Relaxed structures: Im-3m Na(100) on Fm-3m YH2(111)

8 cells of Na(100) on 12 of YH2(111), with [021] along [2-31]; the film is strained by +4.8% and −4.5% in the plane and +0.0% along its normal. The learned potential PET-MAD placed the film on the substrate, for up to three pairs of terminations. DFT then relaxed up to 6 Å on each side of the interface, with the rest of the substrate held and the rest of the film rigid, and the same atoms of each slab alone.

The interface (H96Na48Y48), relaxed in r2SCAN+rVV10:
192
Lattice="-1.8355 9.5376 0 -14.6841 0 0 0 0 38.4" pbc="T T F"
H -14.691 2.123 7.565
H -11.02 2.123 7.565
H -7.349 2.123 7.565
H -3.678 2.123 7.565
H -12.856 5.302 7.565
H -9.185 5.302 7.565
H -5.514 5.302 7.565
H -1.843 5.302 7.565
H -14.691 8.481 7.565
H -11.02 8.481 7.565
H -7.349 8.481 7.565
H -3.678 8.481 7.565
Y -12.857 3.175 8.494
Y -9.186 3.175 8.494
Y -5.515 3.175 8.494
Y -1.844 3.175 8.494
Y -14.693 6.354 8.494
Y -11.022 6.354 8.494
Y -7.351 6.354 8.494
Y -3.68 6.354 8.494
Y -12.857 9.533 8.494
Y -9.186 9.533 8.494
Y -5.515 9.533 8.494
Y -1.844 9.533 8.494
H -12.863 1.056 9.175
H -9.192 1.056 9.175
H -5.521 1.056 9.175
H -1.85 1.056 9.175
H -14.698 4.236 9.175
H -11.027 4.236 9.175
H -7.356 4.236 9.175
H -3.685 4.236 9.175
H -12.863 7.415 9.175
H -9.192 7.415 9.175
H -5.521 7.415 9.175
H -1.85 7.415 9.175
H -12.857 3.178 10.688
H -9.186 3.178 10.688
H -5.515 3.178 10.688
H -1.844 3.178 10.688
H -14.693 6.357 10.688
H -11.022 6.357 10.688
H -7.351 6.357 10.688
H -3.68 6.357 10.688
H -12.857 9.536 10.688
H -9.186 9.536 10.688
H -5.515 9.536 10.688
H -1.844 9.536 10.688
Y -12.857 1.057 11.461
Y -9.186 1.057 11.461
Y -5.515 1.057 11.461
Y -1.844 1.057 11.461
Y -14.693 4.236 11.461
Y -11.022 4.236 11.461
Y -7.351 4.236 11.461
Y -3.68 4.236 11.461
Y -12.857 7.415 11.461
Y -9.186 7.415 11.461
Y -5.515 7.415 11.461
Y -1.844 7.415 11.461
H -14.692 2.118 12.205
H -11.021 2.118 12.205
H -7.35 2.118 12.205
H -3.679 2.118 12.205
H -12.856 5.298 12.205
H -9.185 5.298 12.205
H -5.514 5.298 12.205
H -1.843 5.298 12.205
H -14.692 8.477 12.205
H -11.021 8.477 12.205
H -7.35 8.477 12.205
H -3.679 8.477 12.205
H -12.852 1.058 13.684
H -9.18 1.054 13.697
H -5.517 1.057 13.694
H -1.847 1.06 13.683
H -14.691 4.239 13.682
H -11.011 4.235 13.691
H -7.348 4.234 13.697
H -3.683 4.244 13.688
H -12.846 7.416 13.687
H -9.181 7.409 13.699
H -5.519 7.42 13.693
H -1.847 7.418 13.682
Y -14.699 2.116 14.426
Y -11.016 2.113 14.444
Y -3.68 2.122 14.436
Y -12.854 5.293 14.433
Y -5.516 5.303 14.449
Y -1.849 5.3 14.435
Y -14.693 8.472 14.426
Y -3.682 8.479 14.438
Y -7.354 2.11 14.458
Y -9.183 5.287 14.461
Y -11.016 8.47 14.456
Y -7.357 8.476 14.455
H -3.685 0.006 15.201
H -12.857 3.168 15.179
H -9.186 3.171 15.24
H -5.518 3.182 15.207
H -1.847 3.184 15.19
H -14.689 6.351 15.175
H -11.016 6.351 15.219
H -7.352 6.358 15.235
H -3.683 6.366 15.209
H -12.855 9.529 15.198
H -9.186 9.534 15.25
H -1.843 9.534 15.176
H -14.713 2.104 16.674
H -11.018 2.101 16.706
H -7.361 2.118 16.736
H -3.666 2.144 16.695
H -12.847 5.271 16.685
H -9.187 5.289 16.738
H -5.5 5.317 16.718
H -1.858 5.309 16.691
H -14.699 8.451 16.672
H -11.011 8.473 16.728
H -7.347 8.478 16.729
H -3.685 8.493 16.697
Y -12.881 3.135 17.349
Y -14.679 6.321 17.346
Y -3.671 0.039 17.375
Y -9.206 3.176 17.442
Y -5.495 3.187 17.382
Y -1.831 3.202 17.369
Y -7.334 6.348 17.431
Y -11.038 6.354 17.407
Y -3.667 6.396 17.394
Y -12.883 9.507 17.376
Y -1.835 9.524 17.351
Y -7.334 0.005 17.458
H -12.873 1.028 18.056
H -5.495 1.082 18.109
H -14.673 4.217 18.082
H -12.896 7.399 18.101
H -9.227 1.031 18.185
H -1.801 1.092 18.161
H -11.102 4.226 18.172
H -7.333 4.196 18.164
H -3.657 4.279 18.16
H -9.186 7.388 18.182
H -1.776 7.422 18.15
H -5.508 7.475 18.151
Na -15.196 7.849 20.415
Na -9.626 0.836 20.517
Na -1.077 1.468 20.462
Na -7.084 3.516 20.475
Na -11.896 4.294 20.458
Na -3.53 4.824 20.527
Na -9.175 6.821 20.54
Na -5.731 8.025 20.471
Na -15.125 4.658 22.238
Na -12.714 1.238 22.442
Na -3.952 1.995 22.362
Na -12.162 7.272 22.405
Na -6.89 0.083 22.487
Na -3.099 8.12 22.693
Na -9.542 3.629 22.86
Na -6.341 5.804 22.919
Na -0.967 1.744 24.622
Na -3.334 5.111 24.649
Na -9.863 0.524 24.704
Na -12.483 4.189 24.712
Na -9.288 6.642 24.714
Na -14.901 7.67 24.695
Na -6.622 2.84 24.798
Na -5.973 8.859 24.779
Na -12.748 1.121 26.821
Na -3.8 2.313 26.821
Na -9.536 3.505 26.821
Na -15.272 4.697 26.821
Na -6.324 5.889 26.821
Na -12.06 7.082 26.821
Na -3.112 8.274 26.821
Na -8.848 9.466 26.821
Na -9.879 0.522 28.868
Na -0.931 1.714 28.868
Na -6.667 2.906 28.868
Na -12.403 4.098 28.868
Na -3.455 5.29 28.868
Na -9.191 6.483 28.868
Na -14.927 7.675 28.868
Na -5.979 8.867 28.868
Na -12.745 1.112 31.018
Na -3.797 2.305 31.018
Na -9.533 3.497 31.018
Na -15.269 4.689 31.018
Na -6.321 5.881 31.018
Na -12.057 7.073 31.018
Na -3.109 8.265 31.018
Na -8.845 9.458 31.018

The strained slab of Im-3m Na(100) alone (Na48), relaxed in r2SCAN+rVV10:
48
Lattice="-1.8355 9.5376 0 -14.6841 0 0 0 0 24" pbc="T T F"
Na -9.892 0.517 6.774
Na -0.944 1.709 6.774
Na -6.68 2.901 6.774
Na -12.416 4.093 6.774
Na -3.468 5.285 6.774
Na -9.204 6.478 6.774
Na -14.94 7.67 6.774
Na -5.992 8.862 6.774
Na -12.762 1.118 8.92
Na -3.814 2.31 8.92
Na -9.55 3.502 8.92
Na -15.286 4.695 8.92
Na -6.338 5.887 8.92
Na -12.074 7.079 8.92
Na -3.126 8.271 8.92
Na -8.862 9.463 8.92
Na -9.896 0.524 10.969
Na -0.948 1.716 10.969
Na -6.684 2.908 10.969
Na -12.42 4.101 10.969
Na -3.472 5.293 10.969
Na -9.208 6.485 10.969
Na -14.944 7.677 10.969
Na -5.996 8.869 10.969
Na -12.764 1.122 13.029
Na -3.816 2.314 13.029
Na -9.552 3.506 13.029
Na -15.288 4.698 13.029
Na -6.339 5.891 13.029
Na -12.075 7.083 13.029
Na -3.127 8.275 13.029
Na -8.863 9.467 13.029
Na -9.895 0.523 15.076
Na -0.947 1.715 15.076
Na -6.683 2.907 15.076
Na -12.419 4.099 15.076
Na -3.47 5.292 15.076
Na -9.206 6.484 15.076
Na -14.942 7.676 15.076
Na -5.994 8.868 15.076
Na -12.761 1.114 17.226
Na -3.813 2.306 17.226
Na -9.549 3.498 17.226
Na -15.285 4.69 17.226
Na -6.337 5.882 17.226
Na -12.073 7.075 17.226
Na -3.125 8.267 17.226
Na -8.861 9.459 17.226
